Relaxed surfaces of ScCoGa (Pnma)

Miller indices refer to the conventional cell with roughly a = 6.5 Å, b = 4.1 Å, c = 6.7 Å. A slab's termination, or an adsorbate's site, needn't be the most stable one. Unless it was free, the lattice is the bulk crystal's, which may come from another functional.

A (101) slab (16 Co, 16 Ga and 16 Sc atoms), relaxed in RPBE:
48
Lattice="8.5648 0 0 -4.2829 9.5493 0 0 0 22.7074" pbc="T T F"
Ga -1.07 5.367 7.402
Ga 3.212 5.367 7.402
Sc -1.073 8.259 7.628
Sc 3.209 8.259 7.628
Sc 1.07 3.268 7.703
Sc 5.353 3.268 7.703
Co 1.07 0.424 8.209
Co 5.352 0.424 8.209
Ga 3.211 1.481 8.267
Ga 7.494 1.481 8.267
Co 1.071 5.797 8.395
Co 5.354 5.797 8.395
Co -1.071 3.759 9.242
Co 3.211 3.759 9.242
Ga -3.213 7.983 9.511
Ga 1.069 7.983 9.511
Co -1.072 9.073 9.997
Co 3.21 9.073 9.997
Sc -1.072 6.292 10.322
Sc 3.21 6.292 10.322
Sc 1.07 1.373 10.44
Sc 5.352 1.373 10.44
Ga 1.07 4.353 10.406
Ga 5.352 4.353 10.406
Ga 3.211 0.522 12.302
Ga 7.494 0.522 12.302
Sc -1.071 3.501 12.267
Sc 3.211 3.501 12.267
Sc -3.212 8.132 12.385
Sc 1.07 8.132 12.385
Co 1.07 5.351 12.711
Co 5.352 5.351 12.711
Ga -1.071 6.441 13.196
Ga 3.211 6.441 13.196
Co 1.07 1.115 13.465
Co 5.352 1.115 13.465
Co -1.073 8.627 14.313
Co 3.209 8.627 14.313
Ga 1.07 3.393 14.441
Ga 5.352 3.393 14.441
Co -1.071 4.451 14.499
Co 3.211 4.451 14.499
Sc 3.211 1.607 15.004
Sc 7.493 1.607 15.004
Sc 1.071 6.165 15.079
Sc 5.354 6.165 15.079
Ga -3.214 9.057 15.306
Ga 1.068 9.057 15.306

A (101) slab with N added as an adsorbate (16 Co, 16 Ga, 1 N and 16 Sc atoms), relaxed in RPBE with the first 24 atoms held:
49
Lattice="8.5648 0 0 4.2819 9.5493 0 0 0 22.7074" pbc="T T F"
Ga 3.212 5.367 6.152
Ga 7.495 5.367 6.152
Sc 7.492 8.259 6.378
Sc 11.774 8.259 6.378
Sc 5.353 3.268 6.453
Sc 9.635 3.268 6.453
Co 1.07 0.424 6.959
Co 5.352 0.424 6.959
Ga 3.211 1.481 7.017
Ga 7.494 1.481 7.017
Co 5.354 5.797 7.145
Co 9.636 5.797 7.145
Co 3.211 3.759 7.992
Co 7.493 3.759 7.992
Ga 5.351 7.983 8.261
Ga 9.634 7.983 8.261
Co 7.493 9.073 8.747
Co 11.775 9.073 8.747
Sc 3.21 6.292 9.072
Sc 7.493 6.292 9.072
Sc 1.07 1.373 9.19
Sc 5.352 1.373 9.19
Ga 5.352 4.353 9.156
Ga 9.635 4.353 9.156
Ga 3.212 0.591 11.039
Sc 7.493 3.474 11.018
Sc 3.212 3.556 11.025
Ga 7.494 0.451 11.111
Sc 5.426 8.163 11.122
Sc 9.563 8.163 11.122
Co 5.377 5.387 11.442
Co 9.611 5.384 11.441
Ga 3.212 6.463 11.772
Ga 7.495 6.469 11.983
Co 1.059 1.144 12.219
Co 5.363 1.144 12.217
Co 7.493 8.705 13.039
Ga 5.317 3.475 13.138
Ga 9.671 3.476 13.139
Co 7.494 4.448 13.208
Co 3.212 4.646 13.351
Co 11.776 8.37 13.353
Sc 3.212 1.714 13.722
Sc 7.494 1.698 13.742
Sc 5.303 6.326 13.883
Sc 9.687 6.327 13.885
N 3.212 6.515 13.948
Ga 5.385 9.198 14.086
Ga 9.603 9.198 14.085

A (101) slab with N added as an adsorbate (16 Co, 16 Ga, 1 N and 16 Sc atoms), relaxed in RPBE with the first 24 atoms held:
49
Lattice="8.5648 0 0 4.2819 9.5493 0 0 0 22.7074" pbc="T T F"
Ga 3.212 5.367 6.152
Ga 7.495 5.367 6.152
Sc 7.492 8.259 6.378
Sc 11.774 8.259 6.378
Sc 5.353 3.268 6.453
Sc 9.635 3.268 6.453
Co 1.07 0.424 6.959
Co 5.352 0.424 6.959
Ga 3.211 1.481 7.017
Ga 7.494 1.481 7.017
Co 5.354 5.797 7.145
Co 9.636 5.797 7.145
Co 3.211 3.759 7.992
Co 7.493 3.759 7.992
Ga 5.351 7.983 8.261
Ga 9.634 7.983 8.261
Co 7.493 9.073 8.747
Co 11.775 9.073 8.747
Sc 3.21 6.292 9.072
Sc 7.493 6.292 9.072
Sc 1.07 1.373 9.19
Sc 5.352 1.373 9.19
Ga 5.352 4.353 9.156
Ga 9.635 4.353 9.156
Ga 3.208 0.549 11.065
Ga 7.498 0.549 11.065
Sc 3.184 3.49 11.058
Sc 7.521 3.489 11.057
Sc 9.635 8.149 11.129
Sc 5.353 8.18 11.15
Co 5.353 5.339 11.479
Co 9.635 5.332 11.465
Ga 3.218 6.437 11.93
Ga 7.487 6.437 11.931
Co 5.353 1.128 12.156
Co 1.071 1.158 12.152
Co 7.535 8.611 13.033
Co 11.737 8.61 13.034
Ga 5.353 3.37 13.183
Co 3.232 4.472 13.251
Co 7.474 4.471 13.251
Ga 9.635 3.488 13.418
Sc 5.351 6.157 13.835
Sc 9.636 6.258 13.806
Sc 3.128 1.611 13.896
Sc 7.578 1.61 13.896
Ga 9.636 9.126 14.037
Ga 5.354 9.026 14.065
N 1.071 1.56 14.202
